Relaxed structures from a DFT study of anatase TiO2 with 1 Sr for Ti and 1 O vacancy in 16 formula units; lowest arrangement found, stress-free

They can include metastable forms, forms that only their symmetry keeps from distorting, and reference structures, such as a clean host or a free molecule. Many lattices were held, and may come from another functional. Learned potentials proposed many of the starting structures, and made any amorphous part.

A crystal, started in the anatase structure (31 O, 1 Sr and 15 Ti atoms), loosely relaxed in PBEsol with the lattice free:
47
Lattice="7.5391 -0.0015 0.0061 -0.0015 7.615 0.1415 0.0076 0.1751 9.7357" pbc="T T T"
Ti 3.732 3.74 0.079
Ti 7.481 3.737 0.08
Ti 3.79 7.526 0.278
Ti 7.42 7.527 0.279
O 3.772 1.861 0.49
O 7.448 1.86 0.488
O 3.769 5.647 0.49
O 7.462 5.645 0.491
O 0.007 3.699 2.044
O 3.698 3.703 2.05
O 3.752 7.548 2.2
O 7.49 7.551 2.196
Ti 3.766 1.826 2.452
Ti 7.481 1.821 2.453
Ti 0.041 5.554 2.526
Ti 3.799 5.556 2.54
O 1.855 5.613 2.695
O 5.627 5.526 2.824
O 5.621 1.802 2.917
O 1.852 1.731 2.952
O 3.743 2.106 4.447
O 7.498 2.099 4.449
O 3.852 5.79 4.423
O 7.398 5.817 4.413
Ti 1.85 2.418 4.814
Sr 1.865 6.842 4.769
Ti 5.621 2.018 4.939
Ti 5.629 5.793 4.924
O 5.615 0.128 5.345
O 5.629 3.916 5.406
O 1.847 3.996 5.624
O 1.852 1.239 6.174
O 5.619 2.008 6.92
O 5.625 5.827 6.998
O 1.849 6.099 7.172
Ti 5.618 0.136 7.329
Ti 5.621 3.959 7.358
Ti 1.851 4.328 7.445
Ti 1.849 0.165 7.682
O 3.697 3.905 7.788
O 7.544 3.901 7.793
O 3.756 0.2 7.854
O 7.482 0.201 7.856
O 5.618 3.926 9.344
O 1.851 3.958 9.399
O 1.85 0.222 9.533
O 5.615 7.745 9.533

A crystal, started in the anatase structure (SrTi15O31), relaxed in PBEsol with the lattice free:
{"group": "Pm", "cell": {"a": 7.507, "b": 7.57, "c": 10.026, "beta": 90.28}, "sites": [["O", "1a", 0.2494, 0, 0.7081], ["O", "1a", 0.5012, 0, 0.5529], ["O", "1a", 0.5147, 0, 0.9569], ["O", "1a", 0.7463, 0, 0.2937], ["O", "1a", 0.7491, 0, 0.7046], ["O", "1a", 0.9751, 0, 0.9565], ["O", "1a", 0.996, 0, 0.5535], ["O", "1b", 0.0155, 0.5, 0.9711], ["O", "1b", 0.2458, 0.5, 0.2563], ["O", "1b", 0.2496, 0.5, 0.7352], ["O", "1b", 0.4806, 0.5, 0.9717], ["O", "1b", 0.5467, 0.5, 0.5757], ["O", "1b", 0.7496, 0.5, 0.2905], ["O", "1b", 0.7529, 0.5, 0.7866], ["O", "1b", 0.9584, 0.5, 0.5789], ["O", "2c", 0.0031, 0.245, 0.8044], ["O", "2c", 0.246, 0.2254, 0.0389], ["O", "2c", 0.2478, 0.1933, 0.406], ["O", "2c", 0.4959, 0.2333, 0.2015], ["O", "2c", 0.497, 0.2455, 0.8041], ["O", "2c", 0.7459, 0.2619, 0.0479], ["O", "2c", 0.7505, 0.2456, 0.4459], ["O", "2c", 0.9978, 0.2311, 0.2008], ["Sr", "1b", 0.2526, 0.5, 0.5005], ["Ti", "1a", 0.2485, 0, 0.5136], ["Ti", "1a", 0.5039, 0, 0.7577], ["Ti", "1a", 0.7485, 0, 0.5002], ["Ti", "1a", 0.9954, 0, 0.7572], ["Ti", "1b", 0.0162, 0.5, 0.7679], ["Ti", "1b", 0.5253, 0.5, 0.7694], ["Ti", "1b", 0.7524, 0.5, 0.486], ["Ti", "2c", 0.2468, 0.2659, 0.2264], ["Ti", "2c", 0.4987, 0.249, 0.997], ["Ti", "2c", 0.7472, 0.2442, 0.2472], ["Ti", "2c", 0.9901, 0.2486, 0.997]]}

A crystal, started in the anatase structure (SrTi15O31), relaxed in r2SCAN+rVV10 with the lattice free:
{"group": "Pm", "cell": {"a": 7.515, "b": 7.569, "c": 10.022, "beta": 90.27}, "sites": [["O", "1a", 0.2495, 0, 0.7086], ["O", "1a", 0.5012, 0, 0.5526], ["O", "1a", 0.5165, 0, 0.957], ["O", "1a", 0.7453, 0, 0.2933], ["O", "1a", 0.7491, 0, 0.7048], ["O", "1a", 0.9729, 0, 0.9565], ["O", "1a", 0.9962, 0, 0.5533], ["O", "1b", 0.0174, 0.5, 0.9717], ["O", "1b", 0.2447, 0.5, 0.2549], ["O", "1b", 0.2499, 0.5, 0.7358], ["O", "1b", 0.4791, 0.5, 0.9722], ["O", "1b", 0.5479, 0.5, 0.576], ["O", "1b", 0.7497, 0.5, 0.2901], ["O", "1b", 0.7533, 0.5, 0.788], ["O", "1b", 0.9591, 0.5, 0.5787], ["O", "2c", 0.0031, 0.2451, 0.8042], ["O", "2c", 0.2458, 0.2236, 0.0388], ["O", "2c", 0.2477, 0.1932, 0.4061], ["O", "2c", 0.4954, 0.2333, 0.2017], ["O", "2c", 0.4971, 0.2455, 0.804], ["O", "2c", 0.7457, 0.2634, 0.0477], ["O", "2c", 0.7509, 0.2456, 0.446], ["O", "2c", 0.9976, 0.23, 0.2008], ["Sr", "1b", 0.2539, 0.5, 0.5001], ["Ti", "1a", 0.2485, 0, 0.5137], ["Ti", "1a", 0.5042, 0, 0.7576], ["Ti", "1a", 0.7485, 0, 0.5002], ["Ti", "1a", 0.9953, 0, 0.7571], ["Ti", "1b", 0.0171, 0.5, 0.7679], ["Ti", "1b", 0.5262, 0.5, 0.7694], ["Ti", "1b", 0.7534, 0.5, 0.4862], ["Ti", "2c", 0.2462, 0.2653, 0.2262], ["Ti", "2c", 0.4983, 0.2489, 0.9971], ["Ti", "2c", 0.7469, 0.2442, 0.247], ["Ti", "2c", 0.9895, 0.2485, 0.9971]]}

A crystal, started in the anatase structure (SrTi15O31), relaxed in LDA with the lattice free:
{"group": "Pm", "cell": {"a": 7.445, "b": 7.502, "c": 9.944, "beta": 90.26}, "sites": [["O", "1a", 0.2494, 0, 0.7087], ["O", "1a", 0.5012, 0, 0.5527], ["O", "1a", 0.5171, 0, 0.9571], ["O", "1a", 0.7457, 0, 0.2941], ["O", "1a", 0.7491, 0, 0.7044], ["O", "1a", 0.9726, 0, 0.9565], ["O", "1a", 0.9962, 0, 0.5533], ["O", "1b", 0.0166, 0.5, 0.9714], ["O", "1b", 0.2452, 0.5, 0.2554], ["O", "1b", 0.2511, 0.5, 0.735], ["O", "1b", 0.4794, 0.5, 0.9718], ["O", "1b", 0.5464, 0.5, 0.5758], ["O", "1b", 0.7495, 0.5, 0.29], ["O", "1b", 0.7536, 0.5, 0.7865], ["O", "1b", 0.9596, 0.5, 0.5788], ["O", "2c", 0.0039, 0.2451, 0.8041], ["O", "2c", 0.2459, 0.2239, 0.0384], ["O", "2c", 0.2478, 0.1943, 0.4066], ["O", "2c", 0.4957, 0.2319, 0.2016], ["O", "2c", 0.4965, 0.2455, 0.8039], ["O", "2c", 0.7459, 0.2642, 0.0481], ["O", "2c", 0.7508, 0.2459, 0.4463], ["O", "2c", 0.9977, 0.229, 0.2008], ["Sr", "1b", 0.2531, 0.5, 0.5], ["Ti", "1a", 0.2485, 0, 0.5143], ["Ti", "1a", 0.504, 0, 0.7576], ["Ti", "1a", 0.7485, 0, 0.5], ["Ti", "1a", 0.9952, 0, 0.7572], ["Ti", "1b", 0.0153, 0.5, 0.7678], ["Ti", "1b", 0.5234, 0.5, 0.7691], ["Ti", "1b", 0.7527, 0.5, 0.486], ["Ti", "2c", 0.2465, 0.2649, 0.2266], ["Ti", "2c", 0.4986, 0.2489, 0.9972], ["Ti", "2c", 0.7471, 0.2444, 0.247], ["Ti", "2c", 0.9904, 0.2485, 0.9971]]}
